Monoclinic K3Au3H4F2 from first principles

K3Au3H4F2 was built from LiAuH2 (R-3m; itself a constructed crystal) by replacing 33.3% of the H by F in an ordered pattern, then replacing Li by K.

PBEsol: plane-wave DFT (our DFT code), gave the structure
HSE06: hybrid DFT (our DFT code), at the PBEsol geometry
r2SCAN: meta-GGA DFT (our DFT code), relaxed for itself

Computing times, on virtual CPUs of a shared AMD EPYC server
Method | k-points | One run
PBEsol (our DFT code) | 4×5×5 | 58 s on 1 CPU
r2SCAN (our DFT code) | 4×5×5 | 59 s on 1 CPU
TASK (VASP) | 4×5×5 | not given
HISS (our DFT code) | 2×3×3 | 71 s on 1 CPU
HSE06 (our DFT code) | 2×3×3 | 60 s on 1 CPU
One run is the wall time to compute the 12-atom cell from scratch, at fixed geometry with those k-points, plus any analysis of its bands, orbitals and charges, which differs between methods.

The cell's proportions changed by 37% as it relaxed.

The crystal is monoclinic, Cm (No. 8), with a = 7.578 Å, b = 12.382 Å, c = 5.958 Å, β = 115.6°. Its sites are F 4b (0.265, 0.3439, 0.847); H 2a (0.368, 0, 0.817), 4b (0.488, 0.1171, 0.181), 2a (0.146, 0, 0.205); K 4b (0.125, 0.1716, 0.931), 2a (0.764, 0, 0.114); Au 4b (0.098, 0.3706, 0.467), 2a (0.269, 0, 0.512).

At 0 K, PBEsol finds a vibration that is very soft or unstable.

Property | PBEsol | HSE06 | r2SCAN
Band gap (eV) | 2.76 | 3.59 | 3.25
Formation energy (eV/atom) | −0.759 | n/a | −0.880
Volume per atom (Å³) | 21.00 | n/a | 21.16
Bulk modulus (GPa) | n/a | n/a | 11
Harmonic-mean electron mass (m_e) | n/a | n/a | 0.555

In PBEsol the gap is indirect; the valence edge is mainly Au s and Au d; the conduction edge is mainly K s. TASK in the program VASP disagrees on the band gap, giving 4.57 eV. Local-orbital vdW-DF2 in the program SIESTA has no result, as it relaxes the crystal to another structure. The machine-learned potential PET-MAD-S 1.6 has no result, as it relaxes the crystal to another structure.